Relaxed structures: Fm-3m Au(111) on Pca21 ZrO2(100)

10 cells of Au(111) on 3 of ZrO2(100), with [1-21] along [001]; the film is strained by +4.5% and +1.0% in the plane and −3.5% along its normal. The learned potential PET-MAD placed the film on the substrate, for up to three pairs of terminations. DFT then relaxed up to 6 Å on each side of the interface, with the rest of the substrate held and the rest of the film rigid, and the same atoms of each slab alone.

The interface (Au50O84Zr42), relaxed in r2SCAN+rVV10:
176
Lattice="0 5.0854 0 -15.1924 0 0 0 0 43.2" pbc="T T F"
O -15.166 3.837 6.907
O -10.102 3.837 6.907
O -5.038 3.837 6.907
O -12.683 1.144 7.09
O -7.619 1.144 7.09
O -2.555 1.144 7.09
Zr -13.976 2.555 7.857
Zr -8.912 2.555 7.857
Zr -3.848 2.555 7.857
Zr -11.362 5.036 8.013
Zr -6.298 5.036 8.013
Zr -1.234 5.036 8.013
O -12.453 3.485 8.712
O -7.389 3.485 8.712
O -2.325 3.485 8.712
O -15.096 1.267 8.968
O -10.031 1.267 8.968
O -4.967 1.267 8.968
O -15.081 3.8 9.505
O -10.017 3.8 9.505
O -4.953 3.8 9.505
O -12.427 0.863 9.835
O -7.363 0.863 9.835
O -2.299 0.863 9.835
Zr -11.341 2.543 10.454
Zr -6.277 2.543 10.454
Zr -1.213 2.543 10.454
Zr -14.003 5.065 10.742
Zr -8.939 5.065 10.742
Zr -3.875 5.065 10.742
O -12.987 3.311 11.337
O -7.923 3.311 11.337
O -2.859 3.311 11.337
O -10.306 1.264 11.755
O -5.242 1.264 11.755
O -0.178 1.264 11.755
O -10.313 3.803 12.077
O -5.248 3.803 12.077
O -0.184 3.803 12.077
O -13.018 0.709 12.548
O -7.954 0.709 12.548
O -2.889 0.709 12.548
Zr -14.013 2.551 13.084
Zr -8.949 2.551 13.084
Zr -3.885 2.551 13.084
Zr -11.308 0.008 13.408
Zr -6.244 0.008 13.408
Zr -1.179 0.008 13.408
O -12.303 3.252 13.944
O -7.239 3.252 13.944
O -2.175 3.252 13.944
O -14.998 1.272 14.472
O -9.934 1.272 14.472
O -4.869 1.272 14.472
O -14.998 3.814 14.656
O -9.934 3.814 14.656
O -4.869 3.814 14.656
O -12.303 0.709 15.184
O -7.239 0.709 15.184
O -2.175 0.709 15.184
Zr -11.308 2.551 15.72
Zr -6.244 2.551 15.72
Zr -1.179 2.551 15.72
Zr -14.013 0.008 16.044
Zr -8.949 0.008 16.044
Zr -3.885 0.008 16.044
O -13.018 3.252 16.58
O -7.954 3.252 16.58
O -2.889 3.252 16.58
O -10.323 1.272 17.108
O -5.259 1.272 17.108
O -0.195 1.272 17.108
O -10.323 3.814 17.292
O -5.259 3.814 17.292
O -0.195 3.814 17.292
O -13.018 0.709 17.819
O -7.954 0.709 17.819
O -2.889 0.709 17.819
Zr -14.013 2.551 18.355
Zr -8.949 2.551 18.355
Zr -3.885 2.551 18.355
Zr -11.308 0.008 18.68
Zr -6.244 0.008 18.68
Zr -1.179 0.008 18.68
O -12.303 3.252 19.216
O -7.239 3.252 19.216
O -2.175 3.252 19.216
O -14.998 1.258 19.692
O -9.946 1.269 19.689
O -4.88 1.261 19.689
O -15.019 3.81 19.998
O -9.951 3.824 20.023
O -4.895 3.811 20.017
O -7.274 0.771 20.432
O -2.201 0.764 20.437
O -12.311 0.739 20.452
Zr -11.318 2.527 21.014
Zr -6.271 2.526 21.023
Zr -1.184 2.521 21.019
Zr -8.934 0.037 21.333
Zr -3.863 0.014 21.313
Zr -13.969 5.058 21.314
O -12.956 3.302 21.882
O -7.857 3.412 21.915
O -2.78 3.388 21.915
O -0.103 1.238 22.254
O -5.148 1.312 22.257
O -10.198 1.357 22.269
O -0.107 3.804 22.773
O -5.161 3.878 22.82
O -10.252 3.917 22.859
O -12.859 0.837 23.108
O -2.763 0.903 23.079
O -7.769 0.952 23.058
Zr -13.959 2.451 23.696
Zr -8.893 2.539 23.699
Zr -3.831 2.521 23.722
Zr -1.224 5.078 23.911
Zr -6.275 0.045 23.982
Zr -11.361 0.007 24.11
O -12.626 3.561 24.61
O -2.41 3.596 24.63
O -7.578 3.699 24.655
O -0.063 1.331 24.817
O -10.046 1.357 24.85
O -5.125 1.438 24.828
Au -12.472 1.175 27.021
Au -4.856 3.824 27.026
Au -10.912 3.873 27.021
Au -6.403 1.208 27.086
Au -9.395 1.305 27.109
Au -3.306 1.256 27.108
Au -0.3 1.251 27.119
Au -13.966 3.754 27.09
Au -7.872 3.808 27.073
Au -1.828 3.824 27.063
Au -7.905 2.046 29.343
Au -10.96 2.07 29.336
Au -4.864 2.059 29.346
Au -9.413 4.588 29.344
Au -0.309 4.578 29.341
Au -13.949 2.032 29.354
Au -1.814 2.053 29.359
Au -12.443 4.584 29.368
Au -6.372 4.58 29.362
Au -3.354 4.578 29.363
Au -13.978 0.316 31.614
Au -10.94 0.316 31.614
Au -7.901 0.316 31.614
Au -4.863 0.316 31.614
Au -1.824 0.316 31.614
Au -12.459 2.858 31.614
Au -9.421 2.858 31.614
Au -6.382 2.858 31.614
Au -3.344 2.858 31.614
Au -0.305 2.858 31.614
Au -12.459 1.152 33.896
Au -9.421 1.152 33.896
Au -6.383 1.152 33.896
Au -3.344 1.152 33.896
Au -0.306 1.152 33.896
Au -13.979 3.695 33.896
Au -10.94 3.695 33.896
Au -7.902 3.695 33.896
Au -4.863 3.695 33.896
Au -1.825 3.695 33.896
Au -13.978 1.986 36.223
Au -10.94 1.986 36.223
Au -7.901 1.986 36.223
Au -4.863 1.986 36.223
Au -1.824 1.986 36.223
Au -12.459 4.528 36.223
Au -9.421 4.528 36.223
Au -6.382 4.528 36.223
Au -3.344 4.528 36.223
Au -0.305 4.528 36.223

The strained slab of Fm-3m Au(111) alone (Au50), relaxed in r2SCAN+rVV10:
50
Lattice="0 5.0854 0 -15.1924 0 0 0 0 22.4" pbc="T T F"
Au -12.47 1.239 6.645
Au -9.429 1.24 6.647
Au -6.39 1.238 6.645
Au -3.352 1.24 6.645
Au -0.314 1.238 6.645
Au -13.988 3.78 6.645
Au -10.95 3.783 6.646
Au -7.907 3.781 6.646
Au -4.871 3.781 6.645
Au -1.834 3.782 6.645
Au -13.988 2.042 8.932
Au -10.949 2.042 8.932
Au -7.909 2.042 8.932
Au -4.871 2.042 8.932
Au -1.833 2.042 8.932
Au -12.469 4.585 8.932
Au -9.429 4.584 8.932
Au -6.39 4.585 8.932
Au -3.353 4.585 8.932
Au -0.314 4.584 8.932
Au -13.987 0.32 11.198
Au -10.948 0.32 11.198
Au -7.91 0.32 11.198
Au -4.871 0.32 11.198
Au -1.833 0.32 11.198
Au -12.467 2.863 11.198
Au -9.429 2.863 11.198
Au -6.39 2.863 11.198
Au -3.352 2.863 11.198
Au -0.313 2.863 11.198
Au -12.468 1.157 13.479
Au -9.429 1.157 13.479
Au -6.391 1.157 13.479
Au -3.352 1.157 13.479
Au -0.314 1.157 13.479
Au -13.987 3.7 13.479
Au -10.948 3.7 13.479
Au -7.91 3.7 13.479
Au -4.872 3.7 13.479
Au -1.833 3.7 13.479
Au -13.987 1.99 15.807
Au -10.948 1.99 15.807
Au -7.91 1.99 15.807
Au -4.871 1.99 15.807
Au -1.833 1.99 15.807
Au -12.467 4.533 15.807
Au -9.429 4.533 15.807
Au -6.39 4.533 15.807
Au -3.352 4.533 15.807
Au -0.313 4.533 15.807
